Relaxed surfaces of Y2MnRu3 (P63/mmc)

Miller indices refer to the conventional cell with roughly a = 5.4 Å, c = 8.5 Å. A slab's termination, or an adsorbate's site, needn't be the most stable one. Unless it was free, the lattice is the bulk crystal's, which may come from another functional.

A (0001) slab (8 Mn, 24 Ru and 16 Y atoms, net moment 21.8 μB), relaxed in r2SCAN:
48
Lattice="5.3766 0 0 0 9.3125 0 0 0 32.4091" pbc="T T F"
Mn 0 9.286 7.891
Y 2.688 7.502 8.224
Y 0 3.231 8.286
Ru 1.426 0.825 9.742
Ru 3.951 0.825 9.742
Ru 2.688 3.119 9.82
Ru 1.345 5.419 9.832
Ru 4.032 5.419 9.832
Ru 0 7.634 9.751
Y 2.688 7.763 11.341
Y 0 3.111 11.373
Mn 0 9.311 11.822
Mn 2.688 4.66 11.989
Y 2.688 1.553 12.482
Y 0 6.214 12.505
Ru 0 1.581 14.044
Ru 1.372 8.517 14.039
Ru 4.004 8.517 14.039
Ru 1.298 3.86 14.089
Ru 4.078 3.86 14.089
Ru 2.688 6.262 14.082
Y 2.688 1.55 15.612
Y 0 6.21 15.635
Mn 0 0.002 16.192
Mn 2.688 4.655 16.217
Y 0 3.106 16.797
Y 2.688 7.759 16.774
Ru 1.39 0.797 18.32
Ru 3.987 0.797 18.32
Ru 0 7.707 18.327
Ru 2.688 3.075 18.365
Ru 1.316 5.452 18.37
Ru 4.06 5.452 18.37
Y 0 3.103 19.927
Y 2.688 7.754 19.904
Mn 0 9.308 20.42
Mn 2.688 4.658 20.587
Y 2.688 1.546 21.036
Y 0 6.205 21.068
Ru 0 1.537 22.589
Ru 1.343 8.549 22.577
Ru 4.033 8.549 22.577
Ru 1.263 3.831 22.667
Ru 4.114 3.831 22.667
Ru 2.688 6.335 22.658
Y 2.688 1.425 24.123
Y 0 6.467 24.185
Mn 2.688 4.683 24.518

A (0001) slab (4 Mn, 12 Ru and 8 Y atoms, net moment 11.5 μB), relaxed in r2SCAN with the first 12 atoms held:
24
Lattice="5.3766 0 0 -2.6883 4.6563 0 0 0 31.8324" pbc="T T F"
Mn 0 0 11.927
Y 2.688 1.552 12.504
Ru 0 1.595 14.066
Ru -1.307 3.859 14.066
Ru 1.307 3.859 14.066
Y 2.688 1.552 15.628
Mn 0 0 16.205
Y 0 3.104 16.781
Ru 1.381 0.798 18.343
Ru 3.995 0.798 18.343
Ru 2.688 3.061 18.343
Y 0 3.104 19.905
Mn 0 0 7.883
Y 0 3.104 8.206
Ru 1.398 0.807 9.801
Ru 3.979 0.807 9.801
Ru 2.688 3.042 9.801
Y 0 3.104 11.358
Mn 0 0 20.496
Y 2.688 1.552 21.038
Ru 0 1.574 22.603
Ru -1.325 3.869 22.603
Ru 1.325 3.869 22.603
Y 2.688 1.552 24.104

A (10-10) slab (6 Mn, 18 Ru and 12 Y atoms, net moment 13.7 μB), relaxed in r2SCAN:
36
Lattice="5.3766 0 0 0 8.5545 0 0 0 27.8025" pbc="T T F"
Y 0 4.688 7.58
Y 0 8.144 7.58
Ru 2.688 6.416 7.818
Ru 1.222 2.139 8.605
Ru 4.154 2.139 8.605
Mn 2.688 0.04 9.179
Mn 2.688 4.237 9.179
Ru 1.235 6.416 9.912
Ru 4.142 6.416 9.912
Y 0 0.556 10.813
Y 0 3.721 10.813
Ru 2.688 2.139 10.882
Y 2.688 4.87 12.329
Ru 0 6.416 12.305
Y 2.688 7.961 12.329
Ru 1.368 2.139 13.119
Ru 4.009 2.139 13.119
Mn 0 0 13.901
Mn 0 4.277 13.901
Ru 1.368 6.416 14.684
Ru 4.009 6.416 14.684
Y 2.688 0.593 15.474
Ru 0 2.139 15.498
Y 2.688 3.684 15.474
Ru 2.688 6.416 16.92
Y 0 4.833 16.989
Y 0 7.998 16.989
Ru 1.235 2.139 17.891
Ru 4.142 2.139 17.891
Mn 2.688 4.317 18.623
Mn 2.688 8.515 18.623
Ru 1.222 6.416 19.198
Ru 4.154 6.416 19.198
Ru 2.688 2.139 19.984
Y 0 0.411 20.223
Y 0 3.866 20.223

A (10-12) slab (8 Mn, 24 Ru and 16 Y atoms, net moment 22.2 μB), relaxed in r2SCAN:
48
Lattice="5.3766 0 0 0 12.6453 0 0 0 27.6992" pbc="T T F"
Y 0 3.073 7.771
Ru 1.354 0.455 8.315
Ru 4.023 0.455 8.315
Y 2.688 10.461 8.285
Ru 0 5.942 8.892
Mn 0 8.717 9.097
Mn 2.688 2.367 9.274
Y 2.688 7.051 9.519
Ru 0 11.324 9.601
Ru 1.404 4.394 10.169
Ru 3.972 4.394 10.169
Y 0 1.627 10.663
Y 2.688 12.333 10.848
Ru 1.419 9.553 11.124
Ru 3.958 9.553 11.124
Y 0 6.833 11.593
Ru 2.688 2.593 11.919
Mn 2.688 5.289 12.278
Mn 0 11.518 12.261
Ru 2.688 7.915 12.702
Y 0 3.756 12.884
Ru 1.35 0.915 13.345
Ru 4.026 0.915 13.345
Y 2.688 10.804 13.77
Y 0 8.915 13.929
Ru 1.338 6.159 14.354
Ru 4.039 6.159 14.354
Y 2.688 3.319 14.815
Ru 0 11.804 14.997
Mn 0 1.786 15.421
Mn 2.688 8.202 15.438
Ru 0 4.481 15.781
Y 2.688 0.241 16.106
Ru 1.269 10.166 16.575
Ru 4.107 10.166 16.575
Y 0 7.386 16.851
Y 2.688 5.448 17.036
Ru 1.284 2.68 17.53
Ru 4.092 2.68 17.53
Ru 2.688 8.396 18.098
Y 0 0.023 18.18
Mn 0 4.707 18.426
Mn 2.688 11.003 18.602
Ru 2.688 1.132 18.807
Ru 1.335 6.619 19.384
Ru 4.042 6.619 19.384
Y 0 9.258 19.414
Y 2.688 4.001 19.928

A (10-11) slab (12 Mn, 36 Ru and 24 Y atoms, net moment 34.3 μB), relaxed in r2SCAN:
72
Lattice="10.1038 0 0 -2.8611 10.3656 0 0 0 27.5691" pbc="T T F"
Mn 3.799 1.038 7.785
Y 6.529 4.591 8.107
Y 5.301 9.848 8.132
Ru 1.18 0.333 8.309
Ru -0.618 5.397 8.286
Y 1.695 3.289 8.562
Y 0.26 8.402 8.559
Ru 5.528 0.037 9.393
Ru 4.751 2.741 9.417
Ru 3.359 7.875 9.429
Ru 4.022 5.4 9.464
Mn 7.212 1.982 9.773
Mn 5.842 7.207 9.768
Ru -0.322 1.376 9.955
Ru 9.057 3.777 9.966
Ru -1.796 6.576 9.977
Ru -2.419 9.033 9.965
Y 2.706 0.737 10.624
Y 1.22 5.921 10.578
Ru 3.313 3.723 11.275
Y 6.315 4.544 11.343
Ru 1.891 8.866 11.3
Y 4.913 9.714 11.341
Mn 0.79 3.005 11.716
Mn -0.638 8.193 11.726
Y 5.323 1.459 12.174
Ru 8.295 2.283 12.181
Y 3.879 6.657 12.159
Ru 6.877 7.483 12.193
Y 0.292 0.085 12.797
Y -1.154 5.255 12.798
Ru 2.569 2.092 13.435
Ru 1.834 4.714 13.426
Ru 1.134 7.258 13.437
Ru 0.418 9.894 13.446
Mn 4.38 3.999 13.776
Mn 2.953 9.181 13.793
Ru 7.625 0.722 14.134
Ru 6.915 3.285 14.123
Ru 6.199 5.921 14.132
Ru 5.499 8.466 14.143
Y -0.202 2.729 14.772
Y -1.617 7.924 14.772
Ru 1.899 0.53 15.388
Y 4.871 1.355 15.395
Ru 0.456 5.696 15.376
Y 3.454 6.522 15.41
Mn 7.971 4.986 15.843
Mn 6.542 10.174 15.853
Y 2.42 3.466 16.228
Y 1.018 8.635 16.226
Ru 5.442 4.313 16.269
Ru 4.02 9.456 16.294
Y 7.488 2.077 16.945
Y 6.113 7.258 16.991
Ru 0.412 1.437 17.614
Ru -0.352 4.146 17.604
Ru -0.975 6.603 17.592
Ru -1.724 9.402 17.603
Mn 2.982 0.832 17.797
Mn 1.491 5.973 17.801
Ru 3.974 5.304 18.141
Ru 3.311 7.78 18.105
Ru 5.443 0.073 18.152
Ru 4.666 2.777 18.176
Y 7.073 4.778 19.01
Y 5.638 9.89 19.007
Ru 9.014 2.481 19.26
Ru 7.951 7.782 19.283
Y 2.032 3.331 19.437
Y 0.804 8.588 19.462
Mn 6.395 1.775 19.784
